Relaxed point defects in MgLiGeSe3 (P-31m)

Each is one defect in a periodic cell, named by the atoms that it adds and removes. Nearby atoms may have rearranged, and its site needn't be the most stable one. Unless it was free, the lattice is the bulk crystal's, which may come from another functional.

One interstitial Se atom (Ge8Li8Mg8Se25, charge +2), loosely relaxed in r2SCAN:
49
Lattice="-6.6078 0 6.9595 -6.6078 0 -6.9595 0 -11.445 0" pbc="T T T"
Ge -6.801 -0.004 -5.739
Se -7.807 -9.399 -5.223
Se -7.655 -5.706 -5.224
Se -7.806 -2.031 -5.196
Li -6.601 -7.613 -3.543
Li -6.731 -3.831 -3.516
Li -3.825 -2.871 -3.208
Se -8.745 -7.657 -1.854
Se -8.931 -11.406 -1.761
Se -5.444 -9.425 -1.837
Se -5.57 -5.717 -1.849
Se -8.771 -3.715 -1.804
Se -2.156 -7.708 -1.729
Se -2.136 -3.752 -1.694
Se -5.559 -2.017 -1.655
Se -2.31 -11.439 -1.417
Ge -6.628 -11.385 -1.272
Ge -9.937 -5.704 -1.297
Ge -3.31 -5.737 -1.171
Mg -9.934 -1.932 -0.15
Mg -9.856 -9.373 -0.134
Mg -6.62 -7.586 -0.083
Mg -6.625 -3.971 -0.119
Mg -3.401 -9.37 0.045
Mg -0.034 -3.84 -0.025
Mg -3.385 -1.989 0.075
Ge -6.547 -11.291 1.107
Ge -9.935 -5.695 1.085
Ge -3.352 -5.703 1.219
Se -11.016 -11.27 1.548
Se -11.106 -3.693 1.566
Se -4.297 -11.38 1.715
Se -7.765 -9.354 1.658
Se -11.087 -7.666 1.653
Se -4.536 -7.666 1.747
Se -7.661 -5.679 1.687
Se -4.549 -3.727 1.734
Se -7.665 -1.914 1.709
Se -9.332 -0.703 3.133
Li -3.342 -9.484 3.444
Li -9.934 -9.204 3.41
Li -6.66 -7.585 3.442
Li -6.632 -3.889 3.48
Li -3.355 -1.88 3.455
Se -5.489 -9.412 5.177
Se -5.632 -5.714 5.165
Se -5.504 -1.975 5.17
Ge -6.525 -11.413 5.786
Mg -6.625 -7.602 6.93

One interstitial Se atom (Ge8Li8Mg8Se25, charge +4), relaxed in r2SCAN:
49
Lattice="-6.6078 0 6.9595 -6.6078 0 -6.9595 0 -11.445 0" pbc="T T T"
Ge -6.775 -11.415 -5.817
Se -7.783 -9.39 -5.287
Se -7.839 -1.968 -5.326
Se -7.621 -5.648 -5.243
Li -6.616 -7.606 -3.553
Li -6.951 -3.745 -3.606
Li -3.327 -9.255 -3.499
Li -4.257 -3.967 -3.004
Se -2.221 -11.381 -1.867
Se -5.539 -5.733 -1.856
Se -8.919 -11.338 -1.782
Se -5.453 -9.375 -1.755
Se -8.707 -7.593 -1.828
Se -2.164 -3.707 -1.76
Se -5.451 -1.866 -1.805
Se -2.11 -7.723 -1.707
Se -8.716 -3.645 -1.75
Ge -9.907 -5.644 -1.284
Ge -6.651 -11.32 -1.231
Ge -3.269 -5.776 -1.135
Mg -9.887 -1.835 -0.18
Mg -9.798 -9.32 -0.117
Mg -6.585 -4.022 -0.117
Mg -6.636 -7.571 -0.002
Mg -3.393 -1.865 0.009
Mg -3.454 -9.31 0.086
Ge -9.885 -5.687 1.104
Ge -6.58 -11.249 1.182
Ge -3.326 -5.631 1.25
Se -11.055 -3.631 1.582
Se -10.988 -11.37 1.683
Se -4.3 -11.341 1.7
Se -7.792 -9.336 1.738
Se -11.067 -7.644 1.682
Se -7.626 -5.654 1.726
Se -4.544 -3.642 1.664
Se -4.508 -7.586 1.796
Se -7.783 -1.83 1.822
Se -9.761 -1.46 3.336
Li -3.284 -9.41 3.443
Li -6.578 -3.847 3.45
Li -3.323 -1.821 3.428
Li -6.622 -7.534 3.471
Se -5.397 -9.388 5.181
Se -5.603 -5.659 5.175
Se -5.438 -2.001 5.153
Ge -6.433 -11.417 5.66
Mg -6.576 -7.577 6.925
Mg -6.626 -3.788 6.904

One interstitial Se atom (Ge8Li8Mg8Se25, charge -2), loosely relaxed in r2SCAN:
49
Lattice="-6.6078 0 6.9595 -6.6078 0 -6.9595 0 -11.445 0" pbc="T T T"
Mg -6.707 -7.636 -6.76
Mg -6.632 -3.757 -6.82
Ge -6.627 -0.081 -6.136
Se -7.78 -9.474 -5.142
Se -7.647 -5.742 -5.097
Se -7.817 -2.092 -5.126
Li -9.509 -9.992 -3.458
Li -3.374 -9.755 -3.382
Li -6.711 -7.762 -3.412
Li -6.666 -3.734 -3.41
Li -9.892 -2.045 -3.385
Li -3.339 -1.811 -3.375
Se -2.125 -3.729 -1.758
Se -2.154 -7.729 -1.699
Se -5.603 -5.698 -1.746
Se -5.476 -9.519 -1.642
Se -8.741 -7.736 -1.558
Se -8.799 -3.786 -1.598
Se -5.461 -2.024 -1.607
Se -8.866 -0.109 -1.563
Se -2.23 -0.051 -1.64
Ge -3.294 -5.702 -1.216
Se -12.182 -9.68 -1.058
Ge -9.955 -5.778 -1.052
Ge -6.572 -0.04 -0.909
Mg -3.173 -9.616 0.032
Mg -6.664 -7.599 -0.001
Mg -6.616 -3.816 0.044
Mg -3.236 -1.999 0.063
Mg -9.885 -9.733 0.208
Mg -9.944 -1.9 0.168
Ge -3.277 -5.69 1.172
Ge -9.958 -5.749 1.334
Se -4.451 -7.71 1.382
Ge -6.559 -0.001 1.543
Se -7.814 -9.402 1.746
Se -4.171 -0.117 1.703
Se -7.628 -5.681 1.792
Se -4.506 -3.794 1.79
Se -7.737 -2.074 1.834
Se -11.084 -7.734 1.909
Se -11.08 -3.74 1.866
Se -10.924 -0.117 1.896
Li -6.959 -7.365 3.544
Li -6.52 -3.815 3.636
Se -4.933 -8.662 3.732
Ge -6.522 -11.432 4.397
Se -5.431 -2.019 5.332
Se -5.67 -5.692 5.446

One interstitial Se atom (Ge8Li8Mg8Se25, charge +1, atomic moments summing to 0.7 μB), loosely relaxed in r2SCAN:
49
Lattice="-6.6078 0 6.9595 -6.6078 0 -6.9595 0 -11.445 0" pbc="T T T"
Ge -6.649 -11.418 -5.618
Se -7.791 -9.403 -5.187
Se -7.663 -5.7 -5.234
Se -7.776 -1.996 -5.168
Li -6.629 -7.613 -3.546
Li -6.677 -3.794 -3.525
Li -3.661 -2.574 -3.363
Se -5.44 -9.407 -1.875
Se -8.804 -7.68 -1.862
Se -8.938 -11.407 -1.829
Se -5.608 -5.72 -1.831
Se -8.817 -3.725 -1.844
Se -5.499 -1.996 -1.754
Se -2.191 -7.723 -1.729
Se -2.186 -3.759 -1.697
Ge -6.617 -11.384 -1.351
Ge -9.975 -5.709 -1.313
Se -2.343 -11.374 -1.196
Ge -3.342 -5.745 -1.176
Mg -9.923 -9.455 -0.11
Mg -6.664 -7.59 -0.121
Mg -6.632 -3.895 -0.148
Mg -9.957 -1.906 -0.126
Mg -0.034 -7.602 -0.026
Mg -0.052 -3.812 -0.027
Mg -3.448 -9.334 0.083
Mg -3.403 -1.995 0.099
Ge -6.599 -11.349 1.021
Ge -9.954 -5.72 1.073
Ge -3.359 -5.707 1.217
Se -7.715 -1.984 1.419
Se -7.768 -9.367 1.568
Se -11.119 -3.731 1.592
Se -10.924 -11.391 1.676
Se -4.374 -11.395 1.734
Se -11.098 -7.692 1.657
Se -7.676 -5.692 1.657
Se -4.546 -3.735 1.735
Se -4.56 -7.661 1.764
Li -9.923 -9.429 3.332
Li -3.358 -9.506 3.449
Li -6.728 -7.583 3.427
Li -6.727 -3.809 3.414
Li -3.362 -1.888 3.456
Se -8.726 -0.693 3.515
Se -5.526 -9.416 5.185
Se -5.675 -5.702 5.156
Se -5.552 -1.96 5.194
Ge -6.527 -11.395 5.915

One interstitial Se atom (Ge8Li8Mg8Se25, charge +3, atomic moments summing to 0.7 μB), relaxed in r2SCAN:
49
Lattice="-6.6078 0 6.9595 -6.6078 0 -6.9595 0 -11.445 0" pbc="T T T"
Ge -6.766 -11.371 -5.862
Se -7.816 -9.369 -5.3
Se -7.821 -1.938 -5.321
Se -7.637 -5.66 -5.193
Li -6.606 -7.604 -3.55
Li -6.918 -3.69 -3.601
Li -3.382 -9.304 -3.522
Li -4.151 -3.8 -2.974
Se -5.501 -5.7 -1.884
Se -8.92 -11.366 -1.785
Se -2.217 -11.432 -1.796
Se -5.465 -9.385 -1.76
Se -8.71 -7.614 -1.827
Se -2.134 -7.747 -1.711
Se -2.097 -3.796 -1.676
Se -8.726 -3.651 -1.745
Se -5.483 -1.909 -1.721
Ge -9.903 -5.659 -1.288
Ge -6.653 -11.348 -1.22
Ge -3.253 -5.791 -1.104
Mg -6.561 -4.003 -0.152
Mg -9.957 -1.836 -0.161
Mg -9.878 -9.349 -0.137
Mg -6.653 -7.561 -0.021
Mg -3.363 -1.92 0.012
Mg -3.462 -9.308 0.086
Ge -9.907 -5.672 1.094
Ge -6.577 -11.22 1.179
Ge -3.341 -5.671 1.271
Se -11.036 -11.273 1.505
Se -11.064 -3.638 1.58
Se -4.294 -11.347 1.685
Se -7.827 -9.335 1.731
Se -11.075 -7.634 1.668
Se -7.635 -5.636 1.7
Se -4.536 -3.668 1.69
Se -4.55 -7.615 1.806
Se -7.712 -1.824 1.881
Se -9.563 -1.344 3.318
Li -3.289 -9.436 3.441
Li -3.316 -1.832 3.425
Li -6.669 -7.536 3.462
Li -6.578 -3.889 3.48
Se -5.431 -9.374 5.112
Se -5.453 -1.995 5.13
Se -5.599 -5.674 5.177
Ge -6.439 -11.406 5.652
Mg -6.589 -7.579 6.921
Mg -6.613 -3.811 6.942

One interstitial Se atom (Ge8Li8Mg8Se25, charge -1, atomic moments summing to 0.7 μB), loosely relaxed in r2SCAN:
49
Lattice="-6.6078 0 6.9595 -6.6078 0 -6.9595 0 -11.445 0" pbc="T T T"
Mg -6.609 -3.777 -6.865
Mg -6.682 -7.593 -6.778
Ge -6.56 -11.43 -5.988
Se -7.761 -1.994 -5.231
Se -7.775 -9.482 -5.144
Se -7.629 -5.714 -5.094
Li -9.52 -10.007 -3.449
Li -3.361 -9.708 -3.368
Li -6.652 -7.717 -3.383
Li -6.643 -3.738 -3.419
Li -9.926 -2.021 -3.373
Li -3.35 -1.87 -3.359
Se -2.156 -7.741 -1.66
Se -5.602 -5.712 -1.714
Se -2.133 -3.75 -1.741
Se -5.481 -9.507 -1.639
Se -8.734 -7.746 -1.578
Se -8.782 -3.785 -1.629
Se -5.489 -2.036 -1.634
Se -8.89 -0.109 -1.57
Se -2.274 -0.062 -1.645
Ge -3.3 -5.719 -1.183
Ge -9.944 -5.775 -1.079
Se -12.223 -9.737 -0.974
Ge -6.589 -0.043 -0.968
Mg -3.217 -9.633 0.017
Mg -6.663 -7.607 0.024
Mg -3.266 -1.986 0.015
Mg -6.616 -3.821 0.053
Mg -9.935 -1.94 0.136
Mg -9.858 -9.665 0.167
Ge -3.274 -5.684 1.209
Ge -9.941 -5.744 1.312
Se -4.44 -7.724 1.472
Ge -6.576 -0.013 1.462
Se -4.202 -0.126 1.702
Se -7.815 -9.43 1.762
Se -7.617 -5.686 1.795
Se -4.472 -3.76 1.796
Se -7.753 -2.06 1.837
Se -11.065 -7.73 1.892
Se -11.076 -3.746 1.851
Se -10.923 -0.106 1.873
Li -6.982 -7.395 3.543
Li -6.514 -3.805 3.633
Se -4.969 -8.726 3.753
Ge -6.565 -0.027 4.407
Se -5.656 -5.71 5.409
Se -5.442 -2.022 5.362

One interstitial Se atom (Ge8Li8Mg8Se25, charge -3, atomic moments summing to 0.7 μB), relaxed in r2SCAN:
49
Lattice="-6.6078 0 6.9595 -6.6078 0 -6.9595 0 -11.445 0" pbc="T T T"
Mg -6.617 -3.778 -6.834
Mg -6.712 -7.599 -6.744
Ge -6.624 -0.095 -6.143
Se -7.747 -9.461 -5.139
Se -7.663 -5.739 -5.095
Se -7.772 -2.129 -5.132
Li -9.505 -10.039 -3.498
Li -3.373 -9.729 -3.418
Li -6.694 -7.766 -3.392
Li -6.636 -3.726 -3.393
Li -9.868 -1.994 -3.409
Li -3.328 -1.844 -3.412
Se -2.153 -7.724 -1.679
Se -5.608 -5.702 -1.738
Se -2.13 -3.737 -1.749
Se -2.239 -0.052 -1.702
Se -5.474 -9.521 -1.618
Se -8.745 -7.718 -1.607
Se -8.797 -3.781 -1.638
Se -5.459 -2.014 -1.59
Se -8.859 -0.095 -1.548
Ge -3.305 -5.707 -1.195
Ge -9.953 -5.766 -1.071
Se -12.154 -9.605 -1.005
Ge -6.565 -0.034 -0.765
Mg -3.168 -9.653 0.029
Mg -6.689 -7.624 -0.002
Mg -6.626 -3.796 0.037
Mg -3.22 -1.991 0.046
Mg -9.873 -9.727 0.201
Mg -9.933 -1.896 0.157
Ge -3.3 -5.694 1.192
Ge -9.951 -5.748 1.323
Se -4.455 -7.729 1.377
Se -7.896 -9.287 1.73
Se -4.059 -0.143 1.672
Ge -6.563 -11.432 1.751
Se -7.621 -5.685 1.774
Se -4.509 -3.784 1.797
Se -7.804 -2.162 1.781
Se -11.118 -7.698 1.913
Se -11.097 -3.757 1.856
Se -10.936 -0.116 1.887
Li -7.012 -7.446 3.472
Li -6.569 -3.796 3.591
Se -4.941 -8.683 3.745
Ge -6.485 -11.411 4.448
Se -5.425 -2.053 5.338
Se -5.672 -5.702 5.422

Li in place of one Ge atom (Ge7Li9Mg8Se24, charge +1), relaxed in r2SCAN:
48
Lattice="-6.6078 0 6.9595 -6.6078 0 -6.9595 0 -11.445 0" pbc="T T T"
Mg -6.674 -3.79 -6.871
Se -6.58 -10.445 -5.66
Se -7.638 -5.935 -5.241
Se -7.876 -2.236 -5.243
Li -6.395 -0.879 -3.978
Li -6.849 -3.953 -3.629
Li -6.558 -7.41 -3.394
Li -3.242 -2.001 -3.38
Se -5.581 -9.402 -1.862
Se -8.914 -11.411 -1.793
Se -8.778 -7.642 -1.791
Se -2.155 -3.747 -1.75
Se -2.158 -7.745 -1.659
Se -5.608 -5.674 -1.728
Se -8.783 -3.682 -1.713
Se -5.481 -1.914 -1.735
Se -2.311 -11.378 -1.596
Ge -9.941 -5.665 -1.183
Ge -3.311 -5.714 -1.179
Ge -6.657 -11.385 -1.128
Mg -3.602 -9.484 -0.159
Mg -9.867 -9.404 -0.086
Mg -13.088 -7.536 -0.117
Mg -6.651 -7.542 -0.016
Mg -6.658 -3.787 0.001
Mg -9.964 -1.875 -0.03
Mg -3.236 -1.959 0.088
Ge -3.337 -5.722 1.21
Ge -9.933 -5.649 1.213
Ge -6.609 -11.348 1.261
Se -10.925 -11.196 1.64
Se -4.282 -11.387 1.729
Se -7.762 -9.354 1.734
Se -4.456 -7.746 1.716
Se -11.083 -7.646 1.729
Se -7.638 -5.672 1.746
Se -4.56 -3.749 1.737
Se -11.077 -3.664 1.768
Se -7.835 -1.866 1.761
Li -3.207 -2.04 3.362
Li -3.463 -9.503 3.528
Li -9.858 -9.447 3.461
Li -6.64 -7.564 3.468
Li -6.661 -3.768 3.484
Se -5.46 -9.378 5.141
Se -5.614 -5.601 5.189
Se -5.556 -1.826 5.425
Ge -6.647 -11.267 5.942

Li in place of one Ge atom (Ge7Li9Mg8Se24, charge +3), loosely relaxed in r2SCAN:
48
Lattice="-6.6078 0 6.9595 -6.6078 0 -6.9595 0 -11.445 0" pbc="T T T"
Se -6.756 -11.171 -5.874
Se -7.702 -1.874 -5.327
Se -7.624 -5.66 -5.198
Li -6.041 -0.859 -3.65
Li -3.314 -9.414 -3.481
Li -6.574 -7.356 -3.409
Li -6.532 -3.994 -3.396
Se -5.593 -9.437 -1.86
Se -8.933 -11.397 -1.766
Se -8.766 -7.657 -1.802
Se -8.732 -3.682 -1.769
Se -2.373 -11.404 -1.707
Se -5.598 -5.692 -1.659
Se -2.151 -3.721 -1.673
Se -2.149 -7.714 -1.603
Se -5.501 -1.966 -1.609
Ge -9.903 -5.661 -1.244
Ge -6.688 -11.381 -1.067
Ge -3.309 -5.7 -1.123
Mg -9.885 -9.408 -0.075
Mg -3.622 -9.422 -0.137
Mg -9.901 -1.92 -0.083
Mg -6.673 -7.556 0.025
Mg -3.361 -1.913 0.016
Mg -6.673 -3.815 0.08
Ge -9.963 -5.687 1.16
Ge -6.635 -11.361 1.307
Ge -3.337 -5.667 1.258
Se -11.022 -11.414 1.571
Se -4.291 -11.342 1.733
Se -11.16 -7.693 1.67
Se -11.088 -3.679 1.711
Se -7.836 -9.388 1.772
Se -4.45 -7.702 1.763
Se -7.683 -5.694 1.777
Se -4.46 -3.655 1.785
Se -7.832 -1.896 1.774
Li -6.701 -3.744 3.446
Li -6.664 -7.571 3.455
Li -3.355 -1.867 3.493
Li -3.526 -9.427 3.583
Li -9.776 -2.078 3.578
Se -5.574 -5.598 5.092
Se -5.51 -1.919 5.197
Se -5.534 -9.364 5.262
Ge -6.666 -11.386 5.549
Mg -6.549 -7.283 6.828
Mg -6.58 -3.799 6.913

Li in place of one Ge atom (Ge7Li9Mg8Se24, charge -1), relaxed in r2SCAN:
48
Lattice="-6.6078 0 6.9595 -6.6078 0 -6.9595 0 -11.445 0" pbc="T T T"
Se -7.681 -9.63 -5.554
Se -7.695 -1.837 -5.518
Se -7.613 -5.727 -5.236
Li -6.502 -0.01 -4.26
Li -6.68 -7.675 -3.586
Li -6.693 -3.74 -3.598
Se -5.485 -9.468 -1.797
Se -2.162 -7.713 -1.784
Se -5.616 -5.719 -1.757
Se -2.164 -3.732 -1.787
Se -5.486 -1.979 -1.786
Se -8.88 -0.001 -1.786
Se -8.786 -7.736 -1.747
Se -8.79 -3.708 -1.745
Se -2.264 -0.002 -1.624
Ge -9.919 -5.722 -1.194
Ge -3.303 -5.723 -1.245
Ge -6.613 0 -1.13
Mg -3.307 -9.547 -0.056
Mg -6.608 -7.628 -0.039
Mg -13.202 -3.779 -0.009
Mg -6.609 -3.814 -0.035
Mg -3.297 -1.901 -0.043
Mg -9.983 -9.59 0.054
Mg -9.978 -1.852 0.063
Ge -9.915 -5.722 1.21
Ge -3.296 -5.722 1.156
Ge -6.606 -11.442 1.262
Se -10.872 -11.442 1.686
Se -7.71 -9.411 1.728
Se -4.445 -7.722 1.709
Se -7.602 -5.724 1.721
Se -4.455 -3.728 1.713
Se -7.711 -2.028 1.736
Se -4.308 0.001 1.75
Se -11.054 -7.705 1.775
Se -11.055 -3.738 1.773
Li -9.853 -9.686 3.394
Li -3.268 -9.551 3.412
Li -3.241 -1.902 3.399
Li -9.865 -1.761 3.394
Li -6.579 -7.696 3.523
Li -6.577 -3.759 3.521
Se -5.603 -5.717 5.194
Se -5.529 -9.594 5.444
Se -5.534 -1.836 5.471
Ge -6.787 -11.429 6.582
Mg -6.583 -7.658 6.933

Li in place of one Ge atom (Ge7Li9Mg8Se24, charge -3), loosely relaxed in r2SCAN:
48
Lattice="-6.6078 0 6.9595 -6.6078 0 -6.9595 0 -11.445 0" pbc="T T T"
Mg -6.616 -7.76 -6.943
Mg -6.618 -3.685 -6.944
Se -7.831 -9.396 -5.285
Se -7.605 -5.723 -5.271
Se -7.829 -2.048 -5.283
Li -6.618 0 -4.749
Li -6.782 -7.72 -3.619
Li -6.78 -3.723 -3.616
Se -8.881 -11.442 -1.776
Se -5.476 -9.45 -1.753
Se -2.158 -7.721 -1.805
Se -5.606 -5.721 -1.772
Se -2.163 -3.721 -1.806
Se -2.287 -11.442 -1.674
Se -8.758 -7.695 -1.688
Se -8.758 -3.749 -1.688
Se -5.469 -1.998 -1.747
Ge -3.289 -5.723 -1.266
Ge -6.606 -0.003 -1.169
Ge -9.949 -5.723 -1.141
Mg -9.994 -9.584 0.022
Mg -3.22 -9.584 -0.006
Mg -6.605 -7.615 -0.026
Mg -6.608 -3.828 -0.022
Mg -9.988 -1.862 0.022
Mg -3.216 -1.856 -0.004
Ge -3.286 -5.722 1.131
Ge -6.594 -11.44 1.225
Ge -9.942 -5.721 1.256
Se -7.709 -9.416 1.728
Se -4.498 -7.683 1.674
Se -7.626 -5.722 1.747
Se -4.5 -3.765 1.679
Se -7.705 -2.021 1.731
Se -10.83 -0.001 1.672
Se -11.059 -7.723 1.805
Se -11.063 -3.721 1.802
Se -4.31 0 1.769
Li -9.858 -9.778 3.446
Li -3.276 -9.441 3.432
Li -3.269 -2.002 3.433
Li -9.853 -1.663 3.449
Li -6.5 -7.725 3.575
Li -6.503 -3.72 3.579
Se -5.428 -9.455 5.289
Se -5.626 -5.723 5.254
Se -5.424 -1.994 5.289
Ge -6.584 -0.002 6.454

Li in place of one Ge atom (Ge7Li9Mg8Se24, charge +2, atomic moments summing to 0.6 μB), loosely relaxed in r2SCAN:
48
Lattice="-6.6078 0 6.9595 -6.6078 0 -6.9595 0 -11.445 0" pbc="T T T"
Se -6.62 -10.847 -5.622
Se -7.646 -5.8 -5.226
Se -7.908 -2.142 -5.241
Li -5.98 -1.303 -4.02
Li -6.758 -4.025 -3.508
Li -6.568 -7.4 -3.406
Se -5.582 -9.397 -1.864
Se -8.939 -11.388 -1.792
Se -8.783 -7.633 -1.8
Se -5.62 -5.674 -1.702
Se -8.769 -3.671 -1.738
Se -2.157 -3.727 -1.715
Se -5.483 -1.929 -1.698
Se -2.311 -11.37 -1.596
Se -2.164 -7.713 -1.635
Ge -6.675 -11.374 -1.163
Ge -9.934 -5.65 -1.214
Ge -3.326 -5.695 -1.16
Mg -9.873 -9.393 -0.085
Mg -3.614 -9.447 -0.141
Mg -9.922 -1.871 -0.055
Mg -6.667 -7.548 -0.001
Mg -6.673 -3.79 0.029
Mg -0.034 -3.768 0.027
Mg -3.327 -1.914 0.037
Ge -6.625 -11.342 1.23
Ge -9.962 -5.663 1.188
Ge -3.356 -5.688 1.228
Se -10.893 -11.279 1.641
Se -4.303 -11.351 1.726
Se -7.796 -9.365 1.738
Se -11.138 -7.661 1.703
Se -4.468 -7.713 1.741
Se -11.09 -3.651 1.746
Se -7.814 -1.876 1.743
Se -7.674 -5.674 1.759
Se -4.529 -3.696 1.757
Li -3.294 -1.917 3.447
Li -9.888 -9.43 3.477
Li -6.663 -7.556 3.455
Li -6.679 -3.728 3.461
Li -3.525 -9.468 3.56
Li -9.726 -2.003 3.57
Se -5.601 -5.57 5.134
Se -5.502 -9.35 5.236
Se -5.532 -1.855 5.355
Ge -6.634 -11.31 5.877
Mg -6.521 -7.372 6.807

Li in place of one Ge atom (Ge7Li9Mg8Se24, charge -2, atomic moments summing to 0.6 μB), loosely relaxed in r2SCAN:
48
Lattice="-6.6078 0 6.9595 -6.6078 0 -6.9595 0 -11.445 0" pbc="T T T"
Mg -6.612 -7.705 -6.952
Mg -6.614 -3.738 -6.947
Se -7.769 -9.478 -5.39
Se -7.767 -1.969 -5.381
Se -7.614 -5.722 -5.238
Li -6.581 -11.443 -4.524
Li -6.761 -7.736 -3.628
Li -6.755 -3.703 -3.624
Se -5.467 -9.458 -1.772
Se -2.166 -7.712 -1.788
Se -5.616 -5.722 -1.763
Se -2.167 -3.729 -1.79
Se -5.468 -1.986 -1.762
Se -8.873 0 -1.789
Se -8.774 -7.716 -1.716
Se -8.774 -3.729 -1.717
Se -2.254 0 -1.631
Ge -6.602 -11.444 -1.157
Ge -9.938 -5.723 -1.163
Ge -3.306 -5.721 -1.243
Mg -9.98 -9.576 0.03
Mg -3.254 -9.559 -0.015
Mg -6.605 -7.617 -0.03
Mg -6.605 -3.826 -0.027
Mg -9.977 -1.869 0.032
Mg -3.25 -1.885 -0.009
Ge -6.6 -11.444 1.237
Ge -9.927 -5.723 1.236
Ge -3.294 -5.722 1.157
Se -10.871 0 1.643
Se -7.714 -9.42 1.729
Se -4.483 -7.699 1.703
Se -7.615 -5.722 1.735
Se -4.485 -3.747 1.706
Se -7.715 -2.023 1.734
Se -4.311 -11.444 1.764
Se -11.059 -7.715 1.787
Se -11.06 -3.731 1.784
Li -9.855 -9.733 3.421
Li -3.229 -9.492 3.396
Li -3.224 -1.954 3.396
Li -9.86 -1.711 3.422
Li -6.545 -7.722 3.56
Li -6.541 -3.726 3.564
Se -5.619 -5.723 5.227
Se -5.478 -9.51 5.36
Se -5.478 -1.933 5.366
Ge -6.641 -11.442 6.477

Li in place of one Se atom (Ge8Li9Mg8Se23, charge +1), loosely relaxed in r2SCAN:
48
Lattice="-6.6078 0 6.9595 -6.6078 0 -6.9595 0 -11.445 0" pbc="T T T"
Se -7.738 -5.727 -5.27
Se -7.904 -9.476 -5.244
Se -7.904 -1.983 -5.247
Ge -6.409 -0.007 -5.151
Li -6.756 -7.663 -3.633
Li -6.748 -3.787 -3.633
Li -3.331 -9.345 -3.429
Li -3.325 -2.095 -3.42
Se -5.548 -9.441 -1.851
Se -8.815 -7.653 -1.874
Se -8.815 -3.794 -1.881
Se -2.231 -7.71 -1.765
Se -5.685 -5.723 -1.845
Se -2.234 -3.745 -1.766
Se -5.543 -2.002 -1.847
Se -9.067 -0.001 -1.817
Se -2.238 -0.003 -1.629
Ge -6.72 0 -1.448
Ge -10.034 -5.723 -1.274
Ge -3.413 -5.728 -1.247
Mg -9.922 -9.328 -0.241
Mg -9.922 -2.119 -0.246
Mg -6.691 -7.598 -0.086
Mg -6.695 -3.848 -0.087
Mg -3.372 -9.544 -0.024
Mg -0.139 -7.657 -0.004
Mg -0.14 -3.794 -0.005
Mg -3.371 -1.906 -0.024
Ge -6.765 -0.002 0.915
Ge -10.005 -5.722 1.123
Ge -3.43 -5.722 1.148
Se -7.953 -9.516 1.63
Se -7.957 -1.931 1.627
Se -11.148 -7.744 1.66
Se -4.595 -7.724 1.674
Se -7.714 -5.724 1.665
Se -11.147 -3.698 1.657
Se -4.601 -3.721 1.667
Se -4.523 -0.001 1.691
Li -3.371 -9.476 3.371
Li -3.368 -1.974 3.366
Li -6.688 -7.562 3.453
Li -6.698 -3.88 3.453
Li -6.57 -11.427 3.647
Se -5.72 -5.723 5.185
Se -5.577 -9.508 5.288
Se -5.578 -1.943 5.28
Ge -6.62 -0.008 6.333

Li in place of one Se atom (Ge8Li9Mg8Se23, charge +3), relaxed in r2SCAN:
48
Lattice="-6.6078 0 6.9595 -6.6078 0 -6.9595 0 -11.445 0" pbc="T T T"
Se -7.743 -9.481 -5.218
Se -7.568 -5.724 -5.181
Se -7.743 -1.963 -5.214
Li -7.265 -11.44 -3.562
Li -6.43 -7.471 -3.455
Li -6.431 -3.973 -3.454
Li -3.185 -9.283 -3.344
Li -3.181 -2.152 -3.335
Se -8.625 -7.656 -1.858
Se -8.624 -3.789 -1.855
Se -5.443 -9.495 -1.747
Se -2.074 -7.715 -1.651
Se -5.502 -5.721 -1.733
Se -2.074 -3.736 -1.651
Se -5.44 -1.952 -1.744
Se -2.142 -0.003 -1.658
Se -8.874 -0.001 -1.585
Ge -9.849 -5.723 -1.266
Ge -3.234 -5.725 -1.141
Ge -6.538 -0.002 -0.972
Mg -9.69 -9.286 -0.154
Mg -9.689 -2.159 -0.151
Mg -3.384 -9.42 0.041
Mg -6.551 -7.586 0
Mg -13.165 -7.545 0.012
Mg -13.168 -3.898 0.016
Mg -6.552 -3.859 0.003
Mg -3.378 -2.029 0.042
Ge -0.621 0 0.635
Ge -9.854 -5.721 1.141
Ge -3.272 -5.721 1.242
Ge -6.598 -11.442 1.387
Se -11.016 -7.743 1.68
Se -7.589 -5.722 1.734
Se -11.014 -3.702 1.682
Se -7.807 -9.459 1.794
Se -4.469 -7.692 1.766
Se -4.468 -3.751 1.765
Se -7.807 -1.979 1.8
Se -4.276 0.001 1.793
Li -3.345 -9.431 3.437
Li -3.345 -2.012 3.442
Li -6.628 -7.59 3.458
Li -6.627 -3.849 3.46
Se -5.331 -9.356 5.187
Se -5.541 -5.721 5.181
Se -5.329 -2.091 5.192
Ge -6.303 -0.001 5.442

Li in place of one Se atom (Ge8Li9Mg8Se23, charge -1), relaxed in r2SCAN:
48
Lattice="-6.6078 0 6.9595 -6.6078 0 -6.9595 0 -11.445 0" pbc="T T T"
Mg -6.577 -7.716 -6.922
Ge -6.452 0 -5.526
Se -7.927 -1.95 -5.352
Se -7.935 -9.502 -5.336
Se -7.593 -5.725 -5.218
Li -6.696 -7.786 -3.658
Li -6.69 -3.657 -3.667
Li -4.892 -11.438 -3.453
Se -5.534 -9.51 -1.812
Se -5.579 -5.722 -1.842
Se -5.528 -1.936 -1.811
Se -2.307 0 -1.816
Se -9.015 -11.442 -1.69
Se -2.109 -7.696 -1.736
Se -8.768 -7.59 -1.681
Se -8.765 -3.851 -1.691
Se -2.117 -3.755 -1.743
Ge -3.31 -5.727 -1.245
Ge -6.722 0 -1.099
Ge -9.958 -5.717 -0.669
Mg -9.877 -9.372 -0.202
Mg -9.874 -2.067 -0.215
Mg -3.336 -9.559 -0.081
Mg -3.337 -1.887 -0.082
Mg -6.643 -7.543 -0.03
Mg -6.646 -3.9 -0.029
Mg -13.189 -3.73 0.024
Ge -3.276 -5.722 1.15
Ge -6.619 -0.001 1.275
Se -4.459 -3.728 1.65
Se -7.768 -9.445 1.685
Se -11.147 -8.259 1.698
Se -4.46 -7.717 1.651
Se -7.512 -5.722 1.714
Se -11.147 -3.188 1.671
Se -7.774 -1.998 1.689
Se -4.331 0 1.698
Ge -10.041 -5.72 1.897
Li -3.335 -9.462 3.407
Li -3.324 -1.986 3.398
Li -9.59 -9.206 3.468
Li -6.53 -7.486 3.461
Li -6.534 -3.951 3.46
Li -9.608 -2.244 3.467
Se -5.503 -9.463 5.122
Se -5.505 -1.974 5.116
Se -5.58 -5.722 5.4
Ge -6.576 -11.443 5.913
